Relaxed structures: I4/mcm Ta2B(101) on I-42d CuGaSe2(110)

4 cells of Ta2B(101) on 2 of CuGaSe2(110), with [10-1] along [1-10]; the film is strained by +4.9% and −4.3% in the plane and +0.1% along its normal. The learned potential PET-MAD placed the film on the substrate, for up to three pairs of terminations. DFT then relaxed up to 6 Å on each side of the interface, with the rest of the substrate held and the rest of the film rigid, and the same atoms of each slab alone.

The interface (28 B, 24 Cu, 24 Ga, 48 Se and 56 Ta atoms), relaxed in r2SCAN+rVV10:
180
Lattice="4.6083 6.4309 0 -8.9742 6.4309 0 0 0 50.4" pbc="T T F"
Se -3.401 2.473 7.579
Se -5.584 8.904 7.579
Se -7.938 5.701 7.921
Se -1.146 5.7 7.921
Cu -1.494 3.41 8.525
Ga -5.898 6.819 8.5
Ga 0.893 6.819 8.5
Cu -3.676 9.841 8.525
Cu -6.474 9.459 9.721
Cu 0.317 9.459 9.721
Se 0.098 2.423 9.934
Se -4.485 5.522 9.929
Se 2.306 5.522 9.929
Ga -2.25 6.434 9.919
Ga 4.541 6.435 9.919
Se -2.085 8.853 9.934
Ga -1.067 3.226 11.889
Se -7.863 5.647 11.909
Se -1.071 5.647 11.909
Cu -5.586 6.423 11.874
Cu 1.205 6.423 11.874
Se -5.537 8.832 11.865
Se 1.254 8.832 11.865
Ga -3.25 9.657 11.889
Cu 0 0 13.868
Se 0.021 2.399 13.883
Ga -4.487 3.215 13.868
Ga 2.304 3.215 13.868
Se -4.448 5.639 13.853
Se 2.343 5.639 13.853
Cu -2.183 6.431 13.868
Se -2.161 8.83 13.883
Cu -1.091 3.215 15.846
Se -1.07 5.615 15.83
Ga -5.579 6.431 15.846
Ga 1.213 6.431 15.846
Cu -3.274 9.646 15.846
Se -3.253 12.045 15.83
Se -3.356 2.424 15.861
Se -5.539 8.855 15.861
Ga 0 0 17.824
Se 0.039 2.424 17.808
Cu -4.487 3.215 17.824
Cu 2.304 3.215 17.824
Se -4.466 5.615 17.839
Se 2.326 5.615 17.839
Ga -2.183 6.431 17.824
Se -2.144 8.855 17.808
Ga -1.091 3.215 19.801
Se -7.843 5.639 19.817
Se -1.052 5.639 19.817
Cu -5.579 6.431 19.801
Cu 1.213 6.431 19.801
Se -5.557 8.83 19.786
Se 1.234 8.83 19.786
Ga -3.274 9.646 19.801
Cu 0 0 21.779
Se 0.021 2.399 21.795
Ga -4.487 3.215 21.779
Ga 2.304 3.215 21.779
Se -4.448 5.639 21.764
Se 2.343 5.639 21.764
Cu -2.183 6.431 21.779
Se -2.161 8.83 21.795
Se -1.07 5.615 23.742
Se -3.253 12.045 23.742
Se -3.356 2.424 23.773
Cu -1.091 3.215 23.757
Ga -5.579 6.431 23.757
Ga 1.213 6.431 23.757
Se -5.539 8.855 23.773
Cu -3.274 9.646 23.757
Se -2.087 8.812 25.596
Se 0.064 2.461 25.692
Cu -4.482 3.227 25.708
Cu 2.33 3.289 25.734
Se -4.425 5.593 25.703
Ga 4.529 6.475 25.704
Se 2.235 5.68 25.847
Ga -2.137 6.402 25.784
Ga -3.39 9.621 27.423
Cu -5.61 6.601 27.466
Ga -1.202 3.171 27.62
Se -7.822 5.618 27.604
Se 1.129 8.815 27.689
Se -5.637 8.915 27.761
Se -1.251 5.566 27.959
Cu 1.002 6.444 27.993
Se -2.418 8.517 29.418
Se -4.927 5.515 29.536
Se -0.48 2.028 29.64
Se 2.112 5.054 29.744
Cu -8.149 6.365 29.849
Ga -4.149 3.239 29.93
Cu -0.171 5.907 30.439
Ga -4.657 9.1 30.45
Ta 1.721 2.471 31.169
Ta -2.741 5.739 31.163
Ta 2.004 7.43 31.19
Ta -2.437 10.634 31.185
B -3.198 3.391 31.818
Ta -0.917 3.492 31.81
B 1.282 4.949 31.785
B -7.726 6.517 31.811
Ta -5.388 6.712 31.826
Ta -0.849 8.261 31.778
Ta -5.248 11.515 31.811
B -3.203 8.103 31.94
Ta -0.38 1.141 33.109
Ta -4.858 4.342 33.136
Ta -0.325 5.964 33.109
Ta -4.79 9.176 33.142
B -2.484 4.443 33.233
B 2.061 6.047 33.159
B -6.986 7.641 33.226
B -2.435 9.223 33.239
Ta 1.578 3.667 33.693
Ta 1.613 8.488 33.709
Ta -2.854 11.69 33.734
Ta -2.92 6.847 33.783
Ta -0.846 3.603 34.903
Ta 3.696 5.208 34.917
Ta -5.342 6.81 34.928
Ta -0.791 8.413 34.926
B -1.411 1.161 35.303
B -5.892 4.375 35.321
B -1.324 5.989 35.329
B -5.841 9.203 35.309
Ta 1.056 6.171 35.547
Ta -7.987 7.778 35.543
Ta -3.496 4.559 35.558
Ta -3.434 9.389 35.568
Ta -2.93 2.234 36.801
Ta 1.617 3.841 36.801
Ta -7.417 5.449 36.801
Ta -2.87 7.057 36.801
B -0.498 2.468 37.108
B -4.985 5.684 37.108
B -0.437 7.292 37.108
B -4.924 10.507 37.108
Ta -1.061 4.85 37.417
Ta 3.487 6.458 37.417
Ta -5.548 8.065 37.417
Ta -1 9.673 37.417
Ta -3.445 4.613 38.675
Ta 1.103 6.221 38.675
Ta -7.932 7.828 38.675
Ta -3.384 9.436 38.675
B 0.423 3.704 38.868
B -4.064 6.92 38.868
B 0.483 8.527 38.868
B -4.004 11.743 38.868
Ta -1.675 2.441 39.289
Ta 2.872 4.049 39.289
Ta -6.163 5.657 39.289
Ta -1.615 7.264 39.289
Ta -0.885 4.95 40.483
Ta 3.663 6.558 40.483
Ta -5.372 8.166 40.483
Ta -0.824 9.773 40.483
B -2.953 3.728 40.945
B 1.595 5.336 40.945
B -7.44 6.944 40.945
B -2.892 8.551 40.945
Ta 0.812 2.792 41.143
Ta -3.675 6.008 41.143
Ta 0.873 7.615 41.143
Ta -3.615 10.831 41.143
Ta -1.623 2.482 42.387
Ta 2.925 4.09 42.387
B -2.203 4.718 42.44
Ta -6.11 5.698 42.387
B 2.345 6.326 42.44
Ta -1.562 7.305 42.387
B -6.69 7.933 42.44
B -2.142 9.541 42.44
Ta 0.208 0.323 42.898
Ta -4.279 3.538 42.898
Ta 0.269 5.146 42.898
Ta -4.218 8.361 42.898

The strained slab of I4/mcm Ta2B(101) alone (28 B and 56 Ta atoms), relaxed in r2SCAN+rVV10:
84
Lattice="4.6083 6.4309 0 -8.9742 6.4309 0 0 0 25.6" pbc="T T F"
Ta 1.738 2.542 7.009
Ta -2.749 5.758 7.009
Ta 1.799 7.366 7.009
Ta -2.688 10.581 7.009
B -3.261 3.435 7.48
Ta -0.974 3.543 7.539
B 1.286 5.042 7.48
Ta 3.574 5.151 7.539
B -7.748 6.65 7.48
Ta -5.461 6.759 7.539
B -3.201 8.258 7.48
Ta -0.913 8.367 7.539
Ta -0.451 1.177 8.759
Ta -4.939 4.393 8.759
Ta -0.391 6 8.76
Ta -4.878 9.216 8.759
B -2.558 4.441 8.969
B 1.99 6.049 8.969
B -7.045 7.656 8.969
B -2.497 9.264 8.969
Ta 1.486 3.688 9.416
Ta -3.001 6.904 9.416
Ta 1.547 8.511 9.416
Ta -2.94 11.727 9.416
Ta -0.932 3.621 10.618
Ta 3.616 5.229 10.618
Ta -5.419 6.837 10.618
Ta -0.871 8.444 10.618
B -1.489 1.181 11.002
B -5.976 4.396 11.002
B -1.428 6.004 11.002
B -5.915 9.219 11.002
Ta 0.904 1.373 11.246
Ta -3.583 4.588 11.246
Ta 0.964 6.196 11.246
Ta -3.523 9.411 11.246
Ta -3.013 2.258 12.495
Ta 1.534 3.866 12.495
Ta -7.5 5.474 12.495
Ta -2.953 7.081 12.495
B -0.581 2.493 12.802
B -5.068 5.708 12.802
B -0.52 7.316 12.802
B -5.007 10.531 12.802
Ta -1.144 4.875 13.111
Ta 3.404 6.482 13.111
Ta -5.631 8.09 13.111
Ta -1.083 9.698 13.111
Ta 0.96 1.422 14.369
Ta -3.528 4.637 14.369
Ta 1.02 6.245 14.369
Ta -3.467 9.46 14.369
B 0.34 3.728 14.562
B -4.147 6.944 14.562
B 0.401 8.552 14.562
B -4.087 11.767 14.562
Ta -1.758 2.466 14.983
Ta 2.789 4.073 14.983
Ta -6.246 5.681 14.983
Ta -1.698 7.289 14.983
Ta -0.968 4.975 16.177
Ta 3.58 6.582 16.177
Ta -5.455 8.19 16.177
Ta -0.907 9.798 16.177
B -3.036 3.753 16.639
B 1.512 5.36 16.639
B -7.523 6.968 16.639
B -2.975 8.576 16.639
Ta 0.729 2.817 16.837
Ta -3.758 6.032 16.837
Ta 0.789 7.64 16.837
Ta -3.698 10.855 16.837
Ta -1.706 2.507 18.081
Ta 2.842 4.114 18.081
B -2.286 4.742 18.135
Ta -6.193 5.722 18.081
B 2.262 6.35 18.135
Ta -1.645 7.33 18.081
B -6.773 7.958 18.135
B -2.225 9.566 18.135
Ta 0.125 0.347 18.592
Ta -4.362 3.563 18.592
Ta 0.186 5.17 18.592
Ta -4.301 8.386 18.592
